Relaxed structures from a DFT study of an N vacancy near the interface of h-BN on monolayer MoS2

They can include metastable forms and reference structures, such as a clean host or a free molecule. Learned potentials proposed many of the starting structures, and made any amorphous part.

A periodic cell (B252Mo52N251S104, charge +1), relaxed in HSE06+D3(BJ):
659
Lattice="11.4385 19.8119 0 -11.4384 19.8119 0 0 0 16.3476" pbc="T T T"
S 1.342 2.911 1.544
S -1.739 3.671 1.543
S 0.462 5.958 1.544
S -2.618 6.721 1.544
S 2.659 8.245 1.543
S -0.417 9.009 1.544
S -3.498 9.774 1.545
S 4.86 10.531 1.542
S 1.781 11.293 1.544
S -1.298 12.059 1.548
S -4.378 12.82 1.549
S 7.061 12.817 1.542
S -7.458 13.578 1.547
S 3.981 13.576 1.544
S 6.181 15.864 1.543
S -8.337 16.626 1.548
S 8.378 18.152 1.542
S 5.301 18.915 1.544
S -9.216 19.677 1.546
S 10.578 20.439 1.543
S 7.5 21.2 1.542
S -7.016 21.96 1.547
S 4.42 21.964 1.545
S 1.34 22.724 1.549
S -1.738 23.481 1.55
S -4.818 24.243 1.547
S 6.618 24.247 1.543
S -7.899 25.008 1.545
S 3.538 25.011 1.545
S 0.461 25.77 1.546
S -2.617 26.531 1.546
S -5.7 27.294 1.544
S 5.737 27.298 1.544
S 2.658 28.06 1.544
S -0.416 28.82 1.544
S -3.497 29.582 1.543
S 4.858 30.346 1.545
S 1.781 31.106 1.544
S -1.297 31.868 1.543
S 0.899 34.151 1.544
S -2.18 34.915 1.542
S 0.018 37.202 1.544
S 0.899 14.341 1.552
S -2.181 15.107 1.556
S -5.257 15.864 1.552
S 3.099 16.626 1.55
S 0.018 17.39 1.562
S -3.058 18.15 1.558
S -6.134 18.912 1.551
S 2.218 19.678 1.552
S -0.859 20.436 1.556
S -3.937 21.196 1.552
Mo -0.42 2.403 3.076
Mo 1.78 4.689 3.077
Mo -1.299 5.45 3.076
Mo 3.979 6.975 3.077
Mo 0.901 7.737 3.076
Mo -2.177 8.501 3.077
Mo -5.26 9.264 3.078
Mo 3.101 10.023 3.076
Mo 0.023 10.785 3.078
Mo -3.058 11.549 3.08
Mo -6.14 12.309 3.08
Mo 5.302 12.307 3.076
Mo 2.222 13.068 3.079
Mo -0.86 13.832 3.084
Mo -3.94 14.595 3.086
Mo 7.5 14.594 3.075
Mo -7.02 15.355 3.082
Mo 4.423 15.354 3.078
Mo 1.342 16.117 3.089
Mo -1.74 16.881 3.095
Mo 9.697 16.882 3.076
Mo -4.819 17.642 3.087
Mo 6.621 17.644 3.076
Mo -7.898 18.405 3.081
Mo 3.544 18.407 3.081
Mo -10.98 19.168 3.077
Mo 0.462 19.169 3.093
Mo -2.62 19.93 3.089
Mo 8.819 19.93 3.076
Mo -5.697 20.691 3.083
Mo 5.742 20.693 3.077
Mo -8.777 21.454 3.079
Mo 2.663 21.457 3.081
Mo -0.418 22.216 3.085
Mo -3.499 22.975 3.083
Mo 7.94 22.977 3.076
Mo -6.579 23.738 3.079
Mo 4.86 23.741 3.077
Mo 1.781 24.503 3.079
Mo -1.298 25.262 3.08
Mo -4.379 26.024 3.078
Mo 7.059 26.026 3.076
Mo 3.978 26.79 3.077
Mo 0.901 27.551 3.078
Mo -2.177 28.312 3.077
Mo -5.258 29.074 3.076
Mo 3.099 29.837 3.078
Mo 0.022 30.598 3.077
Mo -3.057 31.36 3.076
Mo 2.219 32.882 3.078
Mo -0.86 33.645 3.076
Mo 1.338 35.93 3.078
S 1.34 2.912 4.61
S -1.739 3.671 4.609
S 0.461 5.958 4.609
S -2.618 6.721 4.609
S 2.66 8.245 4.61
S -0.416 9.007 4.61
S -3.498 9.77 4.611
S 4.861 10.531 4.609
S 1.783 11.29 4.611
S -1.298 12.052 4.613
S -4.38 12.815 4.614
S 7.062 12.817 4.608
S -7.461 13.575 4.614
S 3.984 13.574 4.61
S 0.902 14.332 4.616
S -2.182 15.097 4.62
S -5.261 15.862 4.618
S 6.184 15.863 4.609
S -8.341 16.625 4.613
S 3.11 16.625 4.613
S 0.024 17.388 4.63
S -3.064 18.153 4.623
S 8.379 18.152 4.609
S -6.14 18.915 4.617
S 5.307 18.916 4.61
S -9.22 19.678 4.612
S 2.229 19.682 4.616
S -0.86 20.442 4.621
S 10.577 20.439 4.61
S -3.941 21.201 4.618
S 7.501 21.2 4.61
S -7.02 21.963 4.613
S 4.425 21.966 4.611
S 1.344 22.728 4.614
S -1.739 23.486 4.615
S -4.821 24.247 4.613
S 6.62 24.247 4.609
S -7.901 25.01 4.61
S 3.54 25.012 4.611
S 0.463 25.772 4.612
S -2.618 26.533 4.611
S -5.701 27.296 4.609
S 5.737 27.297 4.61
S 2.659 28.06 4.611
S -0.417 28.821 4.611
S -3.497 29.584 4.609
S 4.857 30.344 4.612
S 1.779 31.105 4.611
S -1.298 31.868 4.609
S 0.897 34.151 4.611
S -2.181 34.915 4.609
S 0.016 37.202 4.61
B -0.082 1.243 7.911
N -1.173 2.187 7.893
B 1.553 3.13 7.891
B -0.9 3.604 7.905
N 0.463 4.076 7.893
N -1.989 4.548 7.938
B 0.735 5.492 7.903
N 2.099 5.963 7.892
N -0.354 6.437 7.936
B 2.371 7.379 7.898
B -0.082 7.852 7.929
N 3.733 7.851 7.915
N 1.28 8.325 7.897
B 4.004 9.267 7.91
B 1.553 9.739 7.887
N 5.365 9.737 7.934
B -0.898 10.211 7.921
N 2.913 10.216 7.881
B -3.349 10.682 7.939
N 0.464 10.689 7.89
B -5.798 11.154 7.912
N -1.986 11.16 7.921
B 5.637 11.151 7.911
N -4.434 11.63 7.914
B 3.185 11.631 7.888
N -6.887 12.098 7.894
B 0.737 12.099 7.893
N 4.545 12.101 7.894
B -1.715 12.57 7.899
N 2.093 12.587 7.896
B -4.162 13.045 7.894
B 7.269 13.037 7.89
N -0.351 13.052 7.901
B -6.616 13.512 7.909
N -2.792 13.526 7.889
B 4.818 13.512 7.904
N -5.25 13.987 7.898
B 2.368 13.996 7.93
N 6.174 13.984 7.893
N -7.704 14.456 7.942
B -0.081 14.45 7.926
N 3.72 14.464 7.936
B -2.525 14.938 7.896
B -4.982 15.399 7.91
N -1.137 15.429 7.923
B 6.445 15.397 7.901
N -3.608 15.874 7.899
N 7.806 15.868 7.892
N -6.066 16.341 7.946
N 5.344 16.342 7.934
B -0.882 16.818 7.936
B -3.337 17.278 7.907
B 8.085 17.282 7.898
N -1.942 17.749 7.921
B -5.794 17.753 7.94
B 5.632 17.753 7.925
N 9.447 17.753 7.915
N -4.421 18.221 7.91
N 6.989 18.224 7.895
N 4.534 18.693 7.946
B -1.718 19.172 7.914
B 9.721 19.168 7.909
B -4.164 19.638 7.897
N -0.342 19.596 7.933
B 7.267 19.64 7.885
N 11.084 19.639 7.933
B -6.616 20.11 7.926
N -2.794 20.104 7.889
B 4.815 20.112 7.914
N 8.629 20.111 7.879
B -9.068 20.582 7.938
N -5.249 20.579 7.897
B 2.358 20.575 7.929
N 6.173 20.581 7.886
B -0.074 21.044 7.912
N 3.716 21.041 7.913
N -7.704 21.053 7.921
N -10.158 21.526 7.911
B -2.528 21.526 7.897
N 1.277 21.512 7.909
B 8.904 21.528 7.887
B -4.98 21.998 7.9
N -1.162 21.981 7.902
B 6.451 21.999 7.892
B -7.432 22.469 7.9
N -3.614 22.466 7.905
B 3.998 22.465 7.896
N 7.813 22.471 7.896
N -6.068 22.94 7.905
B 1.552 22.94 7.891
N 5.359 22.938 7.902
N -8.521 23.414 7.887
B -0.895 23.408 7.913
N 2.911 23.408 7.886
B -3.346 23.885 7.941
N 0.465 23.879 7.898
B 8.088 23.888 7.934
B -5.797 24.358 7.932
N -1.983 24.351 7.947
B 5.637 24.357 7.93
B -8.249 24.83 7.895
B 3.187 24.829 7.896
N -6.886 25.301 7.925
B 0.736 25.3 7.906
N 4.548 25.3 7.925
N 2.098 25.771 7.893
N -0.353 26.242 7.939
B -6.615 26.718 7.943
B 4.823 26.717 7.942
B 2.371 27.189 7.898
B -0.081 27.66 7.93
N 3.734 27.66 7.914
N 1.281 28.131 7.896
B 4.006 29.077 7.908
B 1.553 29.548 7.885
N 5.369 29.55 7.933
B -0.899 30.018 7.918
N 2.916 30.02 7.879
B -3.35 30.489 7.935
N 0.463 30.491 7.887
N -1.99 30.962 7.916
N -4.442 31.435 7.911
B 3.188 31.436 7.887
B 0.736 31.907 7.892
B -1.717 32.377 7.896
N 2.099 32.38 7.895
N -0.355 32.85 7.9
N -2.809 33.322 7.885
B 2.37 33.795 7.934
B -0.082 34.265 7.928
B -2.536 34.736 7.895
N -1.174 35.208 7.925
B -0.899 36.622 7.943
B -1.716 5.964 7.961
N -2.805 6.908 7.997
B -2.533 8.323 7.983
B -4.982 8.794 7.971
N -1.171 8.798 7.953
N -3.621 9.268 7.981
N 1.263 14.968 7.956
B -7.433 15.869 7.967
B 3.989 15.868 7.957
B 1.541 16.351 7.982
N -8.521 16.811 8.002
N 2.87 16.824 7.993
B -8.249 18.225 7.987
B 3.189 18.227 7.976
B -10.702 18.696 7.971
N -6.883 18.695 7.96
B 0.732 18.68 7.963
N 2.069 19.131 7.97
N -9.339 19.167 7.981
N -4.434 24.827 7.966
N 6.998 24.83 7.962
B -1.713 25.771 7.966
B -4.164 26.244 7.99
B 7.272 26.246 7.987
N -2.802 26.714 8
N -5.253 27.188 7.985
N 6.183 27.19 7.984
B -2.532 28.13 7.983
B -4.983 28.603 7.971
N -1.171 28.602 7.952
N -3.622 29.074 7.979
N 1.281 34.737 7.962
B 1.553 36.151 7.989
N 0.463 37.093 7.985
N 0.735 12.094 11.249
B -0.355 13.035 11.25
N 4.82 13.51 11.249
N 2.369 13.981 11.242
N -0.082 14.453 11.238
B 3.732 14.452 11.248
N -2.532 14.925 11.246
B 1.28 14.922 11.242
B -1.172 15.395 11.244
N 6.455 15.397 11.25
N 4.004 15.868 11.241
N 1.552 16.34 11.227
B 5.367 16.34 11.249
N -0.899 16.812 11.229
B 2.916 16.812 11.242
N -3.349 17.283 11.248
B 0.463 17.283 11.238
B -1.99 17.756 11.246
N 5.638 17.755 11.246
N 3.187 18.227 11.235
N 0.735 18.698 11.227
B 4.551 18.699 11.247
N -1.716 19.17 11.241
B 2.099 19.172 11.242
B -0.355 19.644 11.245
N 4.821 20.114 11.246
N 2.37 20.585 11.242
N -0.082 21.057 11.245
B 3.733 21.058 11.249
N -0.081 1.245 11.254
B -1.17 2.189 11.254
N 1.553 3.132 11.254
N -0.898 3.603 11.254
B 0.463 4.075 11.255
B -1.988 4.547 11.254
N 0.735 5.49 11.254
N -1.716 5.962 11.254
B 2.097 5.962 11.255
B -0.354 6.433 11.255
B -2.805 6.905 11.255
N 2.369 7.377 11.254
N -0.082 7.849 11.254
B 3.731 7.849 11.255
N -2.533 8.32 11.254
B 1.28 8.32 11.255
N -4.984 8.792 11.255
B -1.171 8.791 11.255
B -3.622 9.263 11.255
N 4.003 9.264 11.254
N 1.552 9.736 11.253
B 5.365 9.736 11.255
N -0.899 10.207 11.253
B 2.914 10.207 11.254
N -3.35 10.679 11.255
B 0.463 10.677 11.254
B -1.989 11.149 11.255
N -5.801 11.151 11.256
N 5.637 11.152 11.253
B -4.439 11.621 11.257
N 3.186 11.623 11.251
B -6.89 12.094 11.257
B 4.549 12.094 11.253
N -1.716 12.566 11.25
B 2.097 12.564 11.251
N -4.166 13.038 11.255
N 7.271 13.039 11.252
N -6.617 13.509 11.257
B -2.806 13.508 11.253
B -5.257 13.98 11.257
B 6.183 13.981 11.252
B -7.707 14.453 11.258
N -4.983 15.396 11.255
N -7.434 15.868 11.257
B -3.623 15.868 11.254
B 7.818 15.868 11.253
B -6.074 16.34 11.259
B -8.524 16.812 11.258
N 8.089 17.284 11.252
N -5.8 17.755 11.257
B 9.452 17.755 11.254
N -8.251 18.227 11.257
B -4.441 18.228 11.257
B 7.001 18.227 11.252
N -10.703 18.699 11.255
B -6.891 18.699 11.259
B -9.341 19.171 11.257
N 9.723 19.17 11.253
N -4.167 19.642 11.255
N 7.272 19.642 11.251
B 11.085 19.642 11.255
N -6.618 20.114 11.258
B -2.807 20.115 11.254
B 8.635 20.114 11.253
N -9.069 20.586 11.256
B -5.258 20.587 11.259
B 6.184 20.586 11.252
B -7.708 21.058 11.258
B -10.158 21.529 11.255
N -2.533 21.529 11.254
B 1.28 21.53 11.25
N 8.906 21.529 11.253
N -4.984 22.001 11.257
B -1.172 22.002 11.255
N 6.455 22 11.252
N -7.435 22.473 11.256
B -3.623 22.474 11.258
N 4.004 22.472 11.25
B 7.818 22.472 11.254
B -6.074 22.945 11.258
N 1.552 22.943 11.251
B 5.366 22.944 11.253
B -8.525 23.416 11.255
N -0.899 23.415 11.255
B 2.915 23.416 11.253
N -3.35 23.887 11.257
B 0.463 23.888 11.256
N 8.089 23.887 11.253
N -5.801 24.359 11.256
B -1.989 24.36 11.258
N 5.638 24.358 11.253
N -8.252 24.831 11.254
B -4.44 24.832 11.258
N 3.186 24.83 11.253
B 7 24.83 11.254
B -6.891 25.303 11.256
N 0.735 25.302 11.255
B 4.549 25.302 11.254
N -1.716 25.774 11.256
B 2.097 25.774 11.255
N -4.167 26.246 11.256
B -0.354 26.246 11.257
N 7.272 26.245 11.254
N -6.619 26.718 11.254
B -2.806 26.718 11.257
N 4.82 26.717 11.254
B -5.257 27.19 11.255
N 2.369 27.189 11.254
B 6.182 27.189 11.255
N -0.082 27.661 11.255
B 3.731 27.661 11.255
N -2.533 28.133 11.255
B 1.28 28.133 11.255
N -4.984 28.605 11.254
B -1.171 28.605 11.255
B -3.622 29.077 11.255
N 4.003 29.076 11.255
N 1.553 29.548 11.254
B 5.365 29.547 11.256
N -0.899 30.02 11.254
B 2.914 30.019 11.255
N -3.35 30.492 11.253
B 0.463 30.491 11.255
B -1.988 30.963 11.254
B -4.439 31.435 11.254
N 3.187 31.434 11.255
N 0.736 31.906 11.254
N -1.716 32.379 11.253
B 2.097 32.378 11.256
B -0.353 32.85 11.254
B -2.804 33.322 11.254
N 2.37 33.793 11.256
N -0.081 34.265 11.254
N -2.533 34.737 11.253
B 1.281 34.737 11.256
B -1.17 35.209 11.254
N 1.553 36.152 11.256
N -0.898 36.624 11.254
B 0.464 37.096 11.255
B -1.721 5.965 14.545
N -2.81 6.908 14.508
B -2.538 8.323 14.525
B -4.988 8.794 14.537
N -3.627 9.266 14.528
N 1.276 14.927 14.541
B -7.441 15.871 14.549
B 3.999 15.871 14.542
B 1.548 16.342 14.517
N -8.529 16.814 14.511
N 2.909 16.814 14.504
N 0.459 17.285 14.518
B -8.258 18.229 14.528
B 3.181 18.229 14.522
B -10.708 18.7 14.536
B 0.731 18.7 14.535
N -9.347 19.171 14.528
N 2.092 19.172 14.523
N -4.443 24.833 14.546
N 6.995 24.834 14.544
B -1.721 25.778 14.548
B -4.171 26.248 14.519
B 7.268 26.248 14.518
N -2.81 26.72 14.509
N -5.26 27.191 14.521
N 6.178 27.191 14.521
B -2.538 28.135 14.525
B -4.988 28.605 14.535
N -3.627 29.077 14.526
N 1.276 34.739 14.546
B 1.548 36.154 14.52
N 0.459 37.097 14.521
B -0.086 1.246 14.595
N -1.176 2.191 14.613
B 1.547 3.133 14.617
B -0.904 3.607 14.601
N 0.458 4.078 14.613
N -1.993 4.551 14.567
B 0.73 5.493 14.604
N 2.093 5.964 14.615
N -0.36 6.437 14.57
B 2.365 7.379 14.608
B -0.087 7.851 14.578
N 3.728 7.85 14.591
N 1.275 8.323 14.61
N -1.177 8.795 14.555
B 4 9.265 14.597
B 1.548 9.737 14.621
N 5.361 9.737 14.571
B -0.904 10.209 14.589
N 2.91 10.209 14.627
B -3.355 10.68 14.572
N 0.458 10.681 14.619
B -5.806 11.152 14.598
N -1.994 11.152 14.59
B 5.633 11.152 14.594
N -4.444 11.624 14.597
B 3.182 11.625 14.619
N -6.895 12.097 14.617
B 0.731 12.096 14.614
N 4.544 12.097 14.611
B -1.721 12.567 14.611
N 2.093 12.569 14.609
B -4.172 13.039 14.619
N -0.358 13.041 14.605
B 7.267 13.039 14.614
B -6.624 13.512 14.604
N -2.81 13.511 14.622
B 4.816 13.512 14.598
N -5.261 13.984 14.616
B 2.365 13.984 14.571
N 6.177 13.984 14.61
N -7.712 14.456 14.571
B -0.085 14.455 14.577
N 3.727 14.456 14.564
B -2.537 14.927 14.613
B -4.99 15.399 14.608
N -1.174 15.399 14.58
B 6.45 15.399 14.601
N -3.627 15.87 14.617
N 7.812 15.87 14.612
N -6.079 16.343 14.575
N 5.359 16.343 14.566
B -0.902 16.813 14.564
B -3.355 17.285 14.612
B 8.085 17.285 14.607
B -5.807 17.757 14.583
N -1.992 17.756 14.592
B 5.632 17.757 14.575
N 9.447 17.756 14.59
N -4.445 18.229 14.614
N 6.994 18.229 14.608
N -6.896 18.7 14.559
N 4.542 18.7 14.551
B -1.72 19.172 14.6
B 9.719 19.171 14.597
B -4.172 19.644 14.626
N -0.358 19.643 14.572
B 7.267 19.644 14.62
N 11.08 19.642 14.572
B -6.624 20.115 14.592
N -2.809 20.115 14.63
B 4.815 20.115 14.586
N 8.629 20.115 14.626
B -9.075 20.586 14.572
N -5.262 20.587 14.624
B 2.364 20.587 14.569
N 6.177 20.587 14.617
N -7.713 21.058 14.592
B -0.086 21.059 14.597
N 3.726 21.058 14.587
N -10.163 21.53 14.596
B -2.537 21.531 14.623
N 1.275 21.53 14.594
B 8.901 21.531 14.619
B -4.989 22.003 14.618
N -1.175 22.002 14.616
B 6.45 22.003 14.613
B -7.44 22.474 14.612
N -3.626 22.475 14.615
B 3.999 22.474 14.609
N 7.812 22.475 14.611
N -6.077 22.946 14.608
B 1.548 22.946 14.616
N 5.361 22.946 14.605
N -8.529 23.417 14.621
B -0.904 23.419 14.603
N 2.91 23.417 14.62
B -3.354 23.891 14.576
N 0.458 23.89 14.614
B 8.084 23.891 14.572
B -5.804 24.362 14.579
N -1.993 24.362 14.57
B 5.634 24.362 14.577
B -8.256 24.833 14.612
B 3.183 24.833 14.612
N -6.894 25.304 14.582
B 0.73 25.306 14.605
N 4.545 25.305 14.581
N 2.093 25.777 14.616
N -0.359 26.249 14.572
B -6.621 26.719 14.563
B 4.817 26.72 14.564
B 2.365 27.192 14.61
B -0.087 27.664 14.58
N 3.728 27.662 14.593
N 1.275 28.135 14.612
N -1.177 28.606 14.556
B 4 29.078 14.6
B 1.547 29.55 14.623
N 5.361 29.549 14.575
B -0.904 30.021 14.589
N 2.91 30.021 14.629
B -3.355 30.492 14.569
N 0.458 30.493 14.621
N -1.994 30.964 14.589
N -4.444 31.436 14.593
B 3.182 31.437 14.622
B 0.731 31.909 14.616
B -1.72 32.379 14.609
N 2.093 32.381 14.613
N -0.358 32.852 14.606
N -2.81 33.323 14.618
B 2.365 33.796 14.575
B -0.085 34.267 14.577
B -2.536 34.739 14.609
N -1.174 35.21 14.58
B -0.902 36.625 14.562
